Relaxed structures: Mg4ReN4

Biaxial strain was applied to Mg4ReN4 in the (001) plane. Positive strain is tensile. Indices refer to the conventional cell of the ordered crystal (P-43m). The atoms and the rest of the lattice relaxed, so that the only stress is the imposed one.

Mg4ReN4 (P-43m), -3% biaxial strain in the (001) plane, spin-polarized, relaxed in PBEsol (VASP):
{"group": "P-42m", "cell": {"a": 4.674, "c": 4.918}, "sites": [["Mg", "1a", 0, 0, 0], ["Mg", "1c", 0, 0, 0.5], ["Mg", "2e", 0, 0.5, 0], ["N", "4n", 0.2578, 0.2578, 0.2548], ["Re", "1b", 0.5, 0.5, 0.5]]}

Mg4ReN4 (P-43m), -1.5% biaxial strain in the (001) plane, spin-polarized, relaxed in PBEsol (VASP):
{"group": "P-42m", "cell": {"a": 4.746, "c": 4.866}, "sites": [["Mg", "1a", 0, 0, 0], ["Mg", "1c", 0, 0, 0.5], ["Mg", "2e", 0, 0.5, 0], ["N", "4n", 0.2576, 0.2576, 0.2562], ["Re", "1b", 0.5, 0.5, 0.5]]}

Mg4ReN4 (P-43m), +1.5% biaxial strain in the (001) plane, spin-polarized, relaxed in PBEsol (VASP):
{"group": "P-42m", "cell": {"a": 4.89, "c": 4.773}, "sites": [["Mg", "1a", 0, 0, 0], ["Mg", "1c", 0, 0, 0.5], ["Mg", "2e", 0, 0.5, 0], ["N", "4n", 0.2583, 0.2583, 0.2597], ["Re", "1b", 0.5, 0.5, 0.5]]}

Mg4ReN4 (P-43m), +3% biaxial strain in the (001) plane, spin-polarized, relaxed in PBEsol (VASP):
{"group": "P-42m", "cell": {"a": 4.963, "c": 4.733}, "sites": [["Mg", "1a", 0, 0, 0], ["Mg", "1c", 0, 0, 0.5], ["Mg", "2e", 0, 0.5, 0], ["N", "4n", 0.2592, 0.2592, 0.2618], ["Re", "1b", 0.5, 0.5, 0.5]]}

Mg4ReN4 (P-43m), +3% biaxial strain in the (001) plane, other dimensions held, spin-polarized, relaxed in PBEsol (VASP):
{"group": "P-42m", "cell": {"a": 4.963, "c": 4.818}, "sites": [["Mg", "1a", 0, 0, 0], ["Mg", "1c", 0, 0, 0.5], ["Mg", "2e", 0, 0.5, 0], ["N", "4n", 0.2609, 0.2609, 0.2623], ["Re", "1b", 0.5, 0.5, 0.5]]}
